Relaxed structures: amorphous Fe64P21Mo10Co5

A learned potential made each cell by melting and quenching, and DFT then relaxed it at 0 K.

A cell of the glass, with its volume free (5 Co, 64 Fe, 10 Mo and 21 P atoms), relaxed in r2SCAN:
100
Lattice="10.6772 0 0 0 10.6772 0 0 0 10.6772" pbc="T T T"
Fe 0.483 5.362 0.023
Fe 5.858 0.746 0.106
Fe 2.07 2.929 0.257
Fe 4.271 9.188 0.64
Fe 3.278 0.725 0.731
Fe 6.739 9.006 0.749
Fe 4.385 3.017 0.818
Fe 0.758 7.944 0.911
Fe 9.246 9.23 1.005
Mo 0.184 0.533 1.143
P 4.566 6.987 1.107
Fe 7.116 6.41 1.397
Mo 6.833 3.314 1.455
Fe 9.118 4.814 1.545
Fe 2.704 5.107 1.479
P 9.146 2.446 1.67
Fe 7.892 0.534 1.806
P 9.518 7.045 1.757
P 2.036 9.847 1.851
Fe 0.532 3.401 2.063
Fe 5.141 5.298 2.401
Fe 2.187 1.635 2.714
Fe 5.227 1.682 2.676
Fe 0.705 5.87 2.713
Mo 2.745 7.687 2.717
Fe 5.4 8.055 2.842
P 3.725 3.526 2.927
P 6.129 10.254 2.865
Mo 7.97 8.533 3.105
P 7.298 4.88 3.213
P 9.862 10.108 3.167
Mo 3.783 10.175 3.467
Fe 10.074 1.675 3.657
Fe 7.713 2.557 3.843
Fe 8.995 6.25 3.821
Fe 1.707 3.922 4.048
Fe 10.598 8.016 4.013
Fe 3.639 5.61 4.151
Fe 9.899 4.003 4.316
Fe 7.982 0.07 4.429
Fe 5.581 3.748 4.354
Co 6.37 6.594 4.456
Fe 3.527 2.079 4.712
Fe 4.105 7.846 4.974
Fe 1.963 8.952 5.039
Fe 6.09 9.205 4.966
Fe 5.868 1.111 5.133
Fe 1.529 6.449 5.067
P 2.126 0.443 5.161
Fe 7.806 4.856 5.478
Fe 10.081 10.359 5.634
Mo 8.278 8.065 5.73
Co 8.609 1.84 5.866
Mo 0.627 2.097 5.947
Fe 2.927 4.111 6.21
P 0.714 4.511 6.155
Fe 9.941 6.235 6.243
P 4.811 2.854 6.325
Fe 5.423 5.202 6.336
Fe 4.123 10.195 6.298
P 3.507 6.328 6.421
P 0.342 8.224 6.422
Fe 9.397 3.819 6.904
Fe 7.304 10.376 6.856
Fe 5.579 7.801 6.988
Fe 6.946 3.232 7.08
Fe 2.851 1.671 7.242
Fe 2.718 8.265 7.364
Fe 1.301 10.292 7.392
Fe 7.815 6.093 7.547
Fe 5.275 1.272 7.827
Fe 1.683 5.937 7.818
Fe 9.574 9.166 7.824
Mo 9.779 1.311 8.175
P 7.569 8.33 8.2
Mo 1.101 3.464 8.396
Fe 4.09 3.706 8.353
P 6.034 5.094 8.531
Fe 4.131 6.232 8.486
P 7.307 1.218 8.585
Co 9.952 5.63 8.604
Fe 3.637 10.453 8.797
Fe 0.57 7.742 8.927
Fe 5.942 9.719 8.953
P 9.295 3.584 9.066
P 4.135 8.312 9.145
Fe 1.519 1.079 9.372
P 3.834 1.866 9.539
Fe 6.071 3.016 9.627
P 2.678 4.889 9.72
Fe 6.194 7.239 9.733
P 10.555 9.989 9.652
Fe 8.239 10.204 9.8
Fe 7.771 4.931 10.044
Mo 8.877 7.323 10.062
Fe 2.035 9.419 10.153
Co 8.178 2.074 10.358
Fe 2.668 7.023 10.464
Co 10.514 2.715 10.551
Fe 5.086 5.157 10.613

A cell of the glass, with its volume free (5 Co, 64 Fe, 10 Mo and 21 P atoms), relaxed in r2SCAN:
100
Lattice="10.6795 0 0 0 10.6795 0 0 0 10.6795" pbc="T T T"
P 9.575 1.744 0.176
Fe 5.953 4.029 0.249
Fe 8.365 10.551 0.2
Fe 10.359 8.578 0.349
Fe 8.465 3.775 0.379
Fe 5.384 6.572 0.444
Co 1.311 6.699 0.391
Fe 3.342 4.85 0.494
Fe 2.161 9.105 0.548
Fe 9.674 6.188 0.776
Mo 7.735 8.172 0.978
Fe 4.756 8.818 0.964
Fe 6.244 1.661 1.17
Fe 2.039 2.879 1.268
Mo 0.539 0.43 1.671
Fe 7.348 5.741 1.678
Mo 3.762 0.547 1.815
Fe 6.567 10.122 2.02
Fe 10.26 2.831 2.163
Fe 4.432 2.918 2.279
Mo 3.304 6.971 2.285
P 9.436 9.451 2.283
Fe 8.462 1.111 2.413
Fe 7.213 3.332 2.424
Fe 0.774 5.406 2.36
P 9.144 4.728 2.538
Fe 5.236 5.11 2.485
Fe 0.725 8.115 2.458
P 2.931 4.582 2.732
P 2.718 9.307 2.661
Fe 6.079 7.535 2.762
Fe 9.104 7.084 3.13
Fe 6.024 1.076 3.708
Fe 1.531 2.956 3.824
Fe 7.714 9.143 3.816
Fe 4.833 9.389 3.793
Fe 1.829 0.105 4.149
P 3.693 1.47 4.152
P 5.944 3.7 4.242
Fe 7.56 5.305 4.187
Fe 10.456 1.412 4.327
P 0.463 6.91 4.366
Fe 10.283 4.671 4.54
Co 2.205 5.602 4.51
Fe 4.83 6.429 4.464
P 8.447 0.269 4.75
Mo 2.529 8.191 4.733
Mo 10.333 9.256 4.76
Mo 8.026 2.603 4.875
Fe 3.774 3.805 4.902
P 6.968 7.346 4.893
Fe 9.171 6.877 5.627
Fe 6.483 0.105 5.963
Fe 2.243 1.946 6.014
Fe 5.17 2.132 5.959
Fe 5.136 8.357 5.972
Fe 3.819 10.559 6.097
Fe 10.541 2.999 6.177
P 1.853 4.359 6.33
Fe 5.909 4.464 6.429
Fe 8.513 4.574 6.46
Mo 3.715 6.05 6.625
Fe 7.652 8.734 6.598
Fe 0.925 7.237 6.669
Fe 1.345 10.179 6.661
Fe 9.357 0.609 6.755
P 2.937 8.416 7.07
Fe 7.474 2.232 7.272
Fe 9.993 8.895 7.261
Fe 10.632 5.092 7.476
Co 3.598 3.479 7.574
P 0.588 1.532 7.713
P 6.128 6.409 7.787
P 5.61 9.581 7.832
Fe 8.391 6.744 7.851
Fe 5.165 0.993 8.177
Fe 2.734 1.08 8.312
Fe 7.745 10.549 8.345
P 5.588 3.1 8.418
Fe 7.331 4.378 8.548
Fe 4.411 7.688 8.549
Fe 9.468 2.822 8.566
Mo 2.243 5.764 8.674
Fe 1.643 8.564 8.961
Fe 4.769 5.156 9.121
Fe 10.511 7.007 9.094
P 9.332 5.058 9.315
P 8.811 8.645 9.337
Mo 10.553 10.496 9.264
Fe 6.589 8.364 9.427
P 2.443 3.519 9.504
Fe 3.794 9.905 9.526
Fe 7.242 1.946 9.711
Co 0.859 2.041 9.9
Fe 7.472 6.17 10.027
Fe 4.298 2.221 10.259
P 3.32 7.232 10.41
Co 5.932 10.552 10.378
Fe 0.535 4.46 10.467
P 2.263 0.601 10.625

A cell of the glass, with its volume free (5 Co, 64 Fe, 10 Mo and 21 P atoms), relaxed in r2SCAN:
100
Lattice="10.6853 0 0 0 10.6853 0 0 0 10.6853" pbc="T T T"
Mo 3.312 9.597 0.113
Fe 7.256 0.969 0.227
Fe 4.927 7.065 0.183
Fe 1.755 4.52 0.335
Fe 10.683 6.263 0.45
Fe 0.526 2.15 0.537
P 1.352 8.035 0.614
Mo 8.276 4.819 0.677
Mo 7.339 7.294 0.977
Fe 9.785 8.46 1.102
Fe 8.898 2.443 1.268
Fe 5.824 5.039 1.293
Fe 4.234 3.105 1.371
Fe 0.98 10.149 1.474
Fe 2.644 1.255 1.553
Fe 3.518 5.489 1.569
P 5.22 8.954 1.823
Fe 7.668 9.727 1.835
Fe 5.293 0.598 1.889
Fe 3.197 7.88 1.898
P 9.392 6.398 2.242
Fe 6.53 2.992 2.288
Fe 10.467 4.131 2.257
Fe 1.23 6.266 2.458
P 7.538 1.051 2.637
Fe 0.12 1.345 2.834
Fe 2.137 3.414 2.802
Fe 5.534 6.926 2.84
P 9.891 9.647 2.976
Fe 3.357 10.193 3.074
Mo 7.545 5.193 3.37
Fe 8.087 7.974 3.437
Fe 4.197 1.979 3.627
P 1.963 8.352 3.606
Mo 4.802 4.448 3.788
Fe 3.266 6.421 3.769
Mo 8.768 2.635 3.989
Mo 5.854 9.412 4.148
P 2.04 1.427 4.218
Fe 10.026 5.718 4.346
Fe 8.388 10.52 4.301
P 1.636 5.008 4.421
Fe 0.955 10.095 4.351
Co 6.314 1.268 4.485
Fe 0.394 3.058 4.604
P 6.749 3.447 4.99
P 4.941 7.275 4.991
Fe 9.806 8.416 5.064
P 8.148 6.651 5.294
Fe 1.182 7.144 5.307
Co 3.247 8.641 5.301
Fe 2.976 3.317 5.476
Mo 3.666 0.34 5.764
Fe 6.018 5.546 5.873
Fe 8.578 4.509 6.011
Fe 3.259 5.857 6.137
Fe 7.571 8.707 6.207
Co 5.239 2.479 6.254
P 9.335 10.345 6.288
P 6.023 0.126 6.422
Fe 7.848 1.757 6.589
Fe 1.438 1.926 6.58
Mo 0.664 4.653 6.591
P 9.928 2.705 6.692
Fe 0.779 9.168 6.672
Fe 5.242 8.552 6.85
Fe 9.923 6.749 6.991
P 4.463 4.202 7.225
Fe 7.527 6.46 7.475
P 1.582 6.807 7.572
P 2.116 0.092 7.717
Fe 6.707 4.018 7.845
Fe 2.827 8.617 7.772
Fe 3.449 2.153 8.034
Fe 9.238 8.792 8.02
Mo 10.32 0.692 8.106
Fe 4.863 6.261 8.161
Fe 2.581 4.595 8.331
Fe 7.567 10.525 8.334
Fe 9.02 4.58 8.401
Fe 4.521 10.548 8.384
Fe 6.163 1.725 8.51
Fe 0.757 3.002 8.751
Fe 6.753 8.102 8.904
Co 0.449 5.639 8.974
P 4.524 8.351 9.098
Fe 8.646 2.346 9.323
Fe 0.757 9.131 9.356
Fe 8.995 6.916 9.504
Fe 6.686 5.626 9.626
Fe 1.84 0.673 9.812
Fe 2.642 6.717 9.919
Fe 4.39 4.516 9.955
P 2.721 2.725 10.169
P 8.263 9.202 10.239
Fe 4.555 1.377 10.365
Co 6.476 3.194 10.37
P 10.255 4.041 10.382
Fe 5.931 9.74 10.473
Fe 9.815 0.185 10.594

A cell of the glass, with its volume free (5 Co, 64 Fe, 10 Mo and 21 P atoms), relaxed in r2SCAN:
100
Lattice="10.6769 0 0 0 10.6769 0 0 0 10.6769" pbc="T T T"
Fe 10.294 10.387 0.031
Fe 7.422 2.524 0.351
Fe 4.817 2.726 0.408
Fe 6.342 6.844 0.433
Fe 7.965 0.01 0.539
P 2.744 1.939 0.531
P 2.31 7.318 0.676
Fe 0.163 8.12 0.706
Fe 9.678 3.891 1.254
P 4.862 4.97 1.288
Fe 5.83 0.243 1.544
P 9.181 1.636 1.5
Fe 0.703 1.929 1.477
Fe 0.8 5.632 1.543
Fe 1.908 10.422 1.455
Fe 7.303 4.861 1.551
Mo 4.092 8.908 1.642
Fe 2.832 3.67 1.896
P 9.212 9.178 1.933
Fe 6.878 8.725 2.048
P 6.078 2.31 2.164
Mo 8.781 6.786 2.173
Fe 3.847 0.983 2.508
Fe 3.252 6.185 2.491
Fe 5.819 6.504 2.732
Fe 1.466 8.027 2.769
Fe 8.086 0.295 3.017
P 0.729 3.719 3.048
Fe 7.848 3.082 3.094
Fe 0.18 10.344 3.108
Fe 5.261 4.105 3.252
Fe 9.434 4.652 3.618
Fe 1.904 1.768 3.761
Fe 9.931 1.957 3.806
P 4.274 7.83 3.813
Fe 5.563 9.834 3.785
Fe 2.573 4.511 4.065
Fe 0.631 6.065 4.14
Mo 2.749 9.882 4.15
Fe 6.312 1.421 4.218
P 3.945 2.685 4.193
Fe 8.675 8.966 4.202
P 8.916 6.735 4.527
Fe 7.183 5.168 4.551
Fe 6.652 7.633 4.615
P 0.674 8.812 4.908
Fe 2.42 7.307 5.069
P 8.593 0.555 5.174
Mo 4.689 5.84 5.259
Fe 4.283 0.803 5.467
Fe 8.376 3.176 5.588
Mo 0.485 3.561 5.552
Fe 1.049 0.652 5.707
Fe 5.673 3.389 5.734
Fe 6.983 9.706 5.906
Mo 4.337 8.854 6.027
P 2.413 5.295 6.104
Fe 9.48 5.284 6.077
Fe 2.958 2.991 6.234
Co 9.842 9.622 6.302
Fe 6.96 1.476 6.557
Fe 0.481 6.998 6.629
Fe 8.402 7.42 6.623
Fe 9.717 1.529 6.82
Fe 5.999 7.116 7.035
Fe 1.688 9.032 7.031
Fe 7.045 4.808 7.285
P 4.625 2.047 7.371
Fe 2.847 0.508 7.594
Fe 3.178 6.887 7.644
Fe 4.384 4.586 7.695
Fe 1.105 2.279 7.783
Co 9.925 3.816 7.88
Mo 5.621 10.527 7.912
P 8.166 2.542 8.134
Fe 1.606 4.681 8.076
P 0.179 10.665 8.118
P 7.473 8.847 8.185
P 9.716 5.977 8.262
P 3.696 9.155 8.333
Fe 8.422 0.172 8.717
Co 6.104 2.663 8.739
Mo 9.919 8.402 8.7
P 5.125 6.404 9.017
Fe 7.563 6.681 9.012
Fe 3.226 2.795 9.062
Fe 1.195 6.757 9.327
Fe 1.662 9.233 9.564
Fe 8.31 4.318 9.673
Fe 1.432 0.998 9.762
Fe 9.818 2.01 9.802
P 6.152 0.88 10.03
Co 5.949 4.621 9.968
Co 3.885 7.876 10.007
Fe 0.959 3.704 10.188
Fe 6.086 9.142 10.219
Mo 3.907 0.014 10.319
Mo 3.243 5.285 10.285
Fe 9.602 6.127 10.579
Fe 8.359 8.392 10.599
